Relaxed structures from a DFT study of Si on Al's site at the 1/2⟨110⟩ 60° dislocation in Al (Fm-3m)

They can include metastable forms and reference structures, such as a clean host or a free molecule. Learned potentials proposed many of the starting structures, and made any amorphous part.

The defect in the dipole's cell (Al629Si), relaxed in PBEsol with the first 426 atoms held:
630
Lattice="43.3893 0 -0.7098 1.2841 27.7781 0.7352 0 0 8.5178" pbc="T T T"
Al 20.826 1.059 -0.305
Al 42.283 10.453 -0.291
Al 27.617 3.15 -0.191
Al 22.583 3.271 -0.233
Al 24.313 5.518 -0.17
Al 40.767 8.048 -0.192
Al 32.639 3.179 -0.118
Al 37.671 3.33 -0.068
Al 29.294 5.449 -0.14
Al 34.268 5.519 -0.109
Al 39.254 5.678 -0.104
Al 26.018 7.792 -0.125
Al 30.944 7.769 -0.119
Al 21.109 7.94 -0.125
Al 35.867 7.873 -0.133
Al 22.811 10.21 -0.08
Al 41.154 1.187 -0.003
Al 42.734 3.523 -0.03
Al 2.209 8.272 0.344
Al 3.698 10.674 0.251
Al 0.896 5.864 0.652
Al 2.873 1.386 0.794
Al 4.491 3.717 0.83
Al 44.328 24.488 0.819
Al 40.845 26.63 0.753
Al 42.745 22.14 0.854
Al 8.019 1.49 0.991
Al 42.991 15.171 1.014
Al 23.372 0.953 1.127
Al 18.273 1.177 1.109
Al 13.153 1.408 1.09
Al 9.747 3.768 1.118
Al 6.125 5.994 1.135
Al 41.42 12.756 1.096
Al 25.104 3.194 1.203
Al 20.053 3.373 1.179
Al 14.944 3.61 1.175
Al 21.814 5.596 1.242
Al 43.195 8.152 1.166
Al 39.868 10.345 1.187
Al 30.129 3.143 1.265
Al 35.153 3.246 1.332
Al 26.805 5.466 1.262
Al 31.78 5.468 1.298
Al 36.758 5.592 1.316
Al 16.768 5.804 1.251
Al 41.759 5.77 1.322
Al 11.492 6.012 1.274
Al 28.48 7.762 1.299
Al 33.406 7.808 1.298
Al 23.559 7.853 1.292
Al 18.676 8.045 1.302
Al 38.322 7.954 1.264
Al 13.914 8.303 1.338
Al 38.609 1.086 1.392
Al 40.196 3.424 1.367
Al 9.278 8.399 1.398
Al 20.391 10.314 1.353
Al 15.6 10.571 1.396
Al 22.07 12.585 1.393
Al 17.28 12.84 1.433
Al 10.841 10.766 1.463
Al 12.485 13.056 1.479
Al 18.94 15.113 1.468
Al 14.131 15.335 1.505
Al 9.285 15.421 1.545
Al 15.8 17.611 1.541
Al 2.543 26.828 1.519
Al 4.59 8.361 1.597
Al 6.091 10.733 1.584
Al 7.673 13.087 1.55
Al 4.438 15.35 1.617
Al 1.169 17.57 1.647
Al 6.042 17.709 1.586
Al 10.927 17.733 1.557
Al 2.744 19.945 1.594
Al 17.502 19.881 1.586
Al 12.593 20.028 1.586
Al 7.667 20.05 1.58
Al 19.306 22.127 1.638
Al 4.342 22.299 1.57
Al 14.298 22.302 1.631
Al 9.317 22.37 1.6
Al 5.97 24.639 1.578
Al 7.621 26.969 1.622
Al 2.851 12.971 1.67
Al 21.102 24.333 1.704
Al 16.026 24.549 1.694
Al 10.992 24.67 1.651
Al 12.698 26.944 1.728
Al 1.298 10.569 1.763
Al 22.895 26.523 1.777
Al 17.784 26.762 1.766
Al 1.9 3.621 2.147
Al 0.314 1.288 2.159
Al 3.465 5.945 2.217
Al 43.389 26.731 2.198
Al 5.437 1.463 2.298
Al 43.678 19.864 2.326
Al 7.12 3.751 2.441
Al 43.83 12.869 2.449
Al 20.826 1.059 2.534
Al 15.714 1.298 2.523
Al 10.59 1.477 2.476
Al 42.283 10.453 2.548
Al 27.617 3.15 2.649
Al 22.583 3.271 2.606
Al 17.508 3.488 2.596
Al 12.357 3.721 2.583
Al 40.767 8.048 2.648
Al 32.639 3.179 2.722
Al 29.294 5.449 2.7
Al 24.312 5.518 2.669
Al 34.268 5.519 2.73
Al 19.304 5.694 2.663
Al 39.254 5.678 2.736
Al 14.176 5.92 2.684
Al 8.78 6.023 2.666
Al 26.018 7.792 2.714
Al 30.943 7.769 2.72
Al 21.109 7.94 2.714
Al 35.867 7.873 2.706
Al 16.274 8.166 2.736
Al 41.154 1.187 2.837
Al 37.671 3.33 2.771
Al 42.734 3.523 2.809
Al 11.592 8.408 2.785
Al 22.811 10.21 2.76
Al 17.988 10.436 2.791
Al 13.221 10.698 2.846
Al 19.672 12.708 2.832
Al 6.946 8.365 2.88
Al 8.466 10.761 2.934
Al 14.886 12.964 2.875
Al 10.078 13.096 2.929
Al 16.541 15.235 2.907
Al 11.711 15.399 2.942
Al 18.22 17.507 2.947
Al 5.264 13.044 3.023
Al 6.861 15.402 2.995
Al 3.602 17.651 3.031
Al 8.484 17.739 2.988
Al 13.367 17.689 2.969
Al 19.935 19.776 2.998
Al 5.204 20.01 3.003
Al 15.051 19.967 3.008
Al 10.131 20.057 3.002
Al 1.852 22.226 2.984
Al 6.83 22.35 3.002
Al 11.806 22.353 3.037
Al 3.457 24.572 2.968
Al 8.481 24.676 3.034
Al 5.082 26.911 2.983
Al 3.698 10.674 3.091
Al 2.017 15.271 3.087
Al 16.796 22.224 3.058
Al 18.557 24.448 3.121
Al 13.506 24.626 3.097
Al 10.161 26.978 3.105
Al 2.209 8.272 3.184
Al 20.337 26.644 3.191
Al 15.237 26.868 3.173
Al 0.896 5.864 3.491
Al 2.873 1.386 3.633
Al 40.845 26.63 3.592
Al 4.491 3.717 3.669
Al 42.745 22.14 3.694
Al 44.328 24.488 3.658
Al 8.019 1.49 3.83
Al 18.273 1.177 3.948
Al 13.153 1.408 3.929
Al 41.42 12.756 3.935
Al 42.991 15.171 3.853
Al 23.372 0.953 3.966
Al 25.104 3.194 4.042
Al 20.053 3.373 4.018
Al 14.944 3.61 4.014
Al 9.747 3.768 3.958
Al 6.125 5.994 3.974
Al 43.195 8.152 4.005
Al 39.868 10.345 4.027
Al 30.129 3.143 4.105
Al 26.805 5.466 4.102
Al 31.78 5.468 4.137
Al 21.814 5.596 4.082
Al 16.768 5.804 4.09
Al 11.492 6.012 4.114
Al 28.48 7.762 4.138
Al 33.406 7.808 4.137
Al 23.559 7.853 4.131
Al 18.676 8.045 4.142
Al 38.322 7.954 4.104
Al 38.609 1.086 4.231
Al 35.153 3.246 4.171
Al 40.196 3.424 4.206
Al 36.758 5.592 4.155
Al 41.759 5.77 4.161
Al 13.914 8.303 4.177
Al 9.278 8.399 4.238
Al 20.391 10.314 4.192
Al 15.6 10.571 4.235
Al 22.07 12.585 4.233
Al 10.841 10.766 4.302
Al 17.28 12.84 4.272
Al 12.485 13.056 4.318
Al 18.94 15.113 4.308
Al 14.131 15.335 4.344
Al 4.59 8.361 4.436
Al 6.091 10.733 4.423
Al 7.673 13.087 4.389
Al 9.285 15.421 4.384
Al 15.8 17.611 4.38
Al 6.042 17.709 4.425
Al 10.927 17.733 4.397
Al 2.744 19.945 4.433
Al 17.502 19.881 4.426
Al 12.593 20.028 4.425
Al 7.667 20.05 4.419
Al 4.342 22.299 4.409
Al 9.317 22.37 4.44
Al 5.97 24.639 4.417
Al 2.543 26.828 4.358
Al 2.851 12.971 4.509
Al 4.438 15.35 4.456
Al 1.169 17.57 4.487
Al 19.306 22.127 4.477
Al 14.298 22.302 4.47
Al 21.102 24.333 4.543
Al 16.026 24.549 4.533
Al 10.992 24.67 4.49
Al 7.621 26.969 4.461
Al 1.298 10.569 4.602
Al 22.895 26.523 4.617
Al 17.784 26.762 4.605
Al 12.698 26.944 4.567
Al 0.314 1.288 4.998
Al 1.9 3.621 4.986
Al 43.389 26.731 5.037
Al 5.437 1.463 5.137
Al 3.465 5.945 5.056
Al 43.678 19.864 5.165
Al 10.59 1.477 5.316
Al 7.12 3.751 5.281
Al 43.83 12.869 5.289
Al 20.826 1.059 5.374
Al 15.714 1.298 5.362
Al 22.583 3.271 5.445
Al 17.508 3.488 5.436
Al 12.357 3.721 5.422
Al 42.283 10.453 5.387
Al 27.617 3.15 5.488
Al 29.294 5.449 5.539
Al 24.312 5.518 5.508
Al 19.304 5.694 5.502
Al 14.176 5.92 5.523
Al 8.78 6.023 5.506
Al 35.867 7.873 5.545
Al 40.767 8.048 5.487
Al 32.639 3.179 5.561
Al 37.671 3.33 5.61
Al 42.734 3.523 5.648
Al 34.268 5.519 5.57
Al 39.254 5.678 5.575
Al 26.018 7.792 5.553
Al 30.944 7.769 5.56
Al 21.109 7.94 5.553
Al 16.274 8.166 5.576
Al 11.592 8.408 5.624
Al 22.811 10.21 5.599
Al 17.988 10.436 5.63
Al 41.154 1.187 5.676
Al 6.946 8.365 5.72
Al 13.221 10.698 5.685
Al 19.672 12.708 5.671
Al 14.886 12.964 5.714
Al 16.541 15.235 5.746
Al 8.466 10.761 5.773
Al 10.078 13.096 5.768
Al 6.861 15.402 5.835
Al 11.711 15.399 5.781
Al 18.22 17.507 5.787
Al 8.484 17.739 5.827
Al 13.367 17.689 5.809
Al 19.935 19.776 5.837
Al 5.204 20.01 5.842
Al 15.051 19.967 5.847
Al 10.131 20.057 5.841
Al 1.852 22.226 5.823
Al 6.83 22.35 5.841
Al 3.457 24.572 5.807
Al 5.082 26.911 5.823
Al 3.698 10.674 5.93
Al 5.264 13.044 5.863
Al 2.017 15.271 5.926
Al 3.602 17.651 5.871
Al 16.796 22.224 5.897
Al 11.806 22.353 5.877
Al 13.506 24.626 5.936
Al 8.481 24.676 5.873
Al 10.161 26.978 5.945
Al 2.209 8.272 6.023
Al 18.557 24.448 5.96
Al 20.337 26.644 6.031
Al 15.237 26.868 6.012
Al 0.896 5.864 6.33
Al 40.845 26.63 6.432
Al 2.873 1.386 6.472
Al 4.491 3.717 6.508
Al 42.745 22.14 6.533
Al 44.328 24.488 6.497
Al 8.019 1.49 6.669
Al 42.991 15.171 6.692
Al 23.372 0.953 6.806
Al 18.273 1.177 6.787
Al 13.153 1.408 6.769
Al 9.747 3.768 6.797
Al 6.125 5.994 6.814
Al 43.195 8.152 6.845
Al 41.42 12.756 6.775
Al 30.129 3.143 6.944
Al 25.104 3.194 6.882
Al 20.053 3.373 6.858
Al 14.944 3.61 6.853
Al 26.805 5.466 6.941
Al 21.814 5.596 6.921
Al 16.768 5.804 6.929
Al 38.322 7.954 6.943
Al 39.868 10.345 6.866
Al 35.153 3.246 7.01
Al 40.196 3.424 7.046
Al 31.78 5.468 6.976
Al 36.758 5.592 6.995
Al 41.759 5.77 7
Al 11.493 6.012 6.953
Al 28.48 7.762 6.977
Al 33.406 7.808 6.976
Al 23.559 7.853 6.971
Al 18.676 8.045 6.981
Al 13.914 8.303 7.016
Al 20.391 10.314 7.032
Al 38.609 1.086 7.071
Al 9.278 8.399 7.077
Al 15.6 10.571 7.074
Al 10.841 10.766 7.142
Al 22.07 12.585 7.072
Al 17.28 12.84 7.112
Al 18.94 15.113 7.147
Al 7.673 13.087 7.228
Al 12.485 13.056 7.157
Al 14.131 15.335 7.183
Al 9.285 15.421 7.223
Al 15.8 17.611 7.219
Al 10.927 17.733 7.236
Al 4.342 22.299 7.248
Al 2.543 26.828 7.197
Al 4.59 8.361 7.275
Al 6.091 10.733 7.262
Al 2.851 12.971 7.348
Al 4.438 15.35 7.295
Al 1.169 17.57 7.326
Al 6.042 17.709 7.265
Al 2.744 19.945 7.273
Al 17.502 19.881 7.265
Al 12.593 20.028 7.264
Al 7.667 20.05 7.258
Al 19.306 22.127 7.316
Al 14.298 22.302 7.31
Al 9.317 22.37 7.279
Al 5.97 24.639 7.256
Al 10.992 24.67 7.33
Al 7.621 26.969 7.301
Al 1.298 10.569 7.442
Al 21.102 24.333 7.382
Al 16.026 24.549 7.372
Al 17.784 26.762 7.445
Al 12.698 26.944 7.406
Al 22.895 26.523 7.456
Al 0.314 1.288 7.838
Al 1.9 3.621 7.826
Al 3.465 5.945 7.895
Al 43.389 26.731 7.876
Al 5.437 1.463 7.977
Al 43.678 19.864 8.005
Al 7.12 3.751 8.12
Al 43.83 12.869 8.128
Al 15.714 1.298 8.202
Al 10.59 1.477 8.155
Al 17.508 3.488 8.275
Al 12.357 3.721 8.262
Al 19.304 5.694 8.341
Al 8.78 6.023 8.345
Al 14.176 5.92 8.362
Al 16.274 8.166 8.415
Al 11.592 8.408 8.464
Al 17.988 10.436 8.47
Al 13.221 10.698 8.524
Al 19.672 12.708 8.511
Al 6.946 8.365 8.559
Al 8.466 10.761 8.613
Al 14.886 12.964 8.553
Al 10.078 13.096 8.607
Al 16.541 15.235 8.586
Al 11.711 15.399 8.621
Al 18.22 17.507 8.626
Al 13.367 17.689 8.648
Al 3.457 24.572 8.647
Al 5.264 13.044 8.702
Al 6.861 15.402 8.674
Al 3.602 17.651 8.71
Al 8.484 17.739 8.667
Al 19.935 19.776 8.677
Al 5.204 20.01 8.681
Al 15.051 19.967 8.687
Al 10.131 20.057 8.68
Al 1.852 22.226 8.663
Al 16.796 22.224 8.737
Al 6.83 22.35 8.681
Al 11.806 22.353 8.716
Al 8.481 24.676 8.713
Al 5.082 26.911 8.662
Al 2.017 15.271 8.766
Al 18.557 24.448 8.8
Al 13.506 24.626 8.776
Al 10.161 26.978 8.784
Al 20.337 26.644 8.87
Al 15.237 26.868 8.852
Al 25.915 0.874 -0.265
Al 39.009 12.649 -0.265
Al 30.988 0.846 -0.156
Al 37.443 10.248 -0.188
Al 34.175 12.467 -0.16
Al 36.066 0.99 -0.057
Al 27.684 10.086 -0.097
Al 32.57 10.108 -0.126
Al 29.325 12.396 -0.086
Al 30.94 14.726 -0.093
Al 24.48 12.487 -0.044
Al 26.13 14.767 -0.018
Al 27.095 21.81 0.187
Al 28.86 24.039 0.349
Al 23.665 24.212 0.287
Al 32.513 21.838 0.404
Al 25.459 26.413 0.373
Al 30.592 26.315 0.486
Al 34.131 24.107 0.65
Al 35.739 26.434 0.674
Al 37.715 21.956 0.819
Al 39.266 24.296 0.784
Al 41.227 19.772 0.94
Al 39.712 17.37 1.037
Al 38.169 14.954 1.136
Al 36.37 19.56 1.089
Al 28.451 0.835 1.202
Al 36.595 12.548 1.21
Al 34.903 17.155 1.193
Al 33.527 0.906 1.321
Al 25.244 10.132 1.33
Al 30.127 10.078 1.311
Al 35.01 10.167 1.267
Al 31.751 12.414 1.302
Al 33.348 14.774 1.268
Al 26.901 12.422 1.357
Al 28.537 14.723 1.37
Al 23.728 14.86 1.426
Al 30.151 17.056 1.36
Al 31.667 19.446 1.391
Al 25.398 17.127 1.454
Al 20.627 17.387 1.51
Al 27.048 19.41 1.503
Al 22.347 19.657 1.564
Al 29.84 21.778 1.629
Al 24.427 21.902 1.617
Al 26.252 24.099 1.721
Al 28.023 26.338 1.83
Al 31.498 24.054 1.896
Al 33.172 26.352 2.014
Al 35.153 21.877 2.12
Al 38.297 26.531 2.144
Al 36.712 24.2 2.162
Al 41.803 24.393 2.224
Al 40.239 22.048 2.271
Al 42.13 17.475 2.401
Al 38.788 19.671 2.411
Al 40.579 15.063 2.492
Al 37.305 17.257 2.526
Al 25.914 0.874 2.574
Al 39.009 12.648 2.575
Al 35.761 14.85 2.62
Al 30.988 0.847 2.684
Al 27.684 10.086 2.742
Al 32.57 10.108 2.713
Al 37.443 10.249 2.652
Al 34.175 12.468 2.68
Al 30.941 14.73 2.745
Al 32.521 17.081 2.706
Al 34.014 19.452 2.669
Al 36.066 0.99 2.784
Al 29.325 12.396 2.754
Al 24.48 12.487 2.795
Al 26.13 14.766 2.821
Al 27.779 17.055 2.836
Al 21.334 14.983 2.868
Al 23.018 17.255 2.905
Al 29.35 19.411 2.896
Al 24.72 19.524 2.961
Al 27.111 21.804 3.025
Al 21.84 22.017 3.05
Al 23.665 24.212 3.125
Al 32.51 21.82 3.24
Al 28.864 24.04 3.187
Al 25.457 26.414 3.212
Al 30.596 26.314 3.33
Al 34.127 24.105 3.492
Al 35.739 26.433 3.514
Al 39.264 24.296 3.624
Al 37.71 21.956 3.66
Al 41.226 19.771 3.777
Al 39.712 17.369 3.875
Al 36.388 19.554 3.939
Al 28.451 0.836 4.041
Al 36.595 12.548 4.05
Al 38.169 14.954 3.975
Al 34.911 17.142 4.032
Al 30.126 10.079 4.15
Al 35.01 10.168 4.107
Al 31.751 12.414 4.14
Al 33.348 14.772 4.107
Al 33.526 0.905 4.16
Al 25.244 10.132 4.17
Al 26.9 12.421 4.196
Al 28.536 14.723 4.209
Al 30.15 17.052 4.201
Al 31.672 19.432 4.246
Al 23.728 14.86 4.265
Al 25.399 17.127 4.293
Al 20.627 17.387 4.349
Al 27.047 19.413 4.359
Al 22.347 19.657 4.402
Al 29.834 21.785 4.476
Al 24.428 21.902 4.455
Al 26.251 24.101 4.557
Al 31.508 24.041 4.741
Al 28.023 26.338 4.667
Al 33.171 26.351 4.854
Al 35.133 21.866 4.959
Al 36.703 24.194 5.002
Al 38.293 26.528 4.984
Al 40.239 22.049 5.11
Al 41.803 24.393 5.063
Al 42.13 17.474 5.241
Al 40.579 15.064 5.331
Al 38.795 19.669 5.254
Al 25.914 0.874 5.414
Al 39.009 12.65 5.415
Al 37.306 17.256 5.368
Al 30.988 0.848 5.523
Al 37.443 10.249 5.491
Al 34.175 12.467 5.519
Al 35.758 14.85 5.462
Al 32.521 17.077 5.544
Al 34.017 19.432 5.51
Al 36.064 0.988 5.622
Al 27.683 10.086 5.581
Al 32.57 10.108 5.552
Al 29.324 12.396 5.592
Al 24.48 12.487 5.635
Al 30.941 14.725 5.585
Al 26.13 14.767 5.659
Al 21.334 14.983 5.707
Al 27.78 17.057 5.675
Al 23.017 17.254 5.743
Al 29.379 19.415 5.748
Al 24.713 19.522 5.801
Al 27.097 21.813 5.867
Al 21.84 22.017 5.889
Al 28.861 24.045 6.024
Al 23.665 24.212 5.965
Al 32.458 21.74 6.094
Al 25.458 26.414 6.051
Al 30.594 26.317 6.166
Al 34.098 24.08 6.327
Al 35.728 26.424 6.354
Al 37.712 21.955 6.497
Al 39.266 24.296 6.462
Al 41.228 19.772 6.618
Al 39.713 17.369 6.716
Al 38.168 14.955 6.815
Al 36.384 19.555 6.78
Al 28.45 0.836 6.879
Al 35.01 10.167 6.946
Al 36.594 12.549 6.889
Al 33.346 14.773 6.948
Al 34.907 17.145 6.879
Al 33.525 0.903 6.998
Al 25.244 10.132 7.009
Al 30.127 10.079 6.99
Al 26.9 12.42 7.035
Al 31.751 12.412 6.98
Al 28.535 14.721 7.047
Al 30.148 17.04 7.04
Si 31.675 19.345 7.048
Al 23.729 14.86 7.104
Al 25.398 17.128 7.132
Al 20.627 17.386 7.188
Al 27.048 19.413 7.189
Al 22.345 19.656 7.242
Al 29.806 21.787 7.314
Al 24.427 21.903 7.295
Al 26.248 24.105 7.398
Al 28.023 26.337 7.508
Al 31.487 24.038 7.569
Al 33.167 26.347 7.691
Al 35.147 21.87 7.793
Al 36.71 24.198 7.839
Al 38.294 26.529 7.821
Al 40.24 22.049 7.949
Al 41.803 24.394 7.902
Al 42.131 17.474 8.08
Al 38.795 19.671 8.093
Al 40.579 15.064 8.171
Al 37.304 17.26 8.207
Al 35.757 14.85 8.302
Al 33.966 19.467 8.328
Al 32.514 17.079 8.386
Al 21.334 14.983 8.546
Al 27.779 17.052 8.513
Al 23.017 17.253 8.583
Al 29.375 19.403 8.552
Al 24.714 19.522 8.639
Al 21.839 22.017 8.729
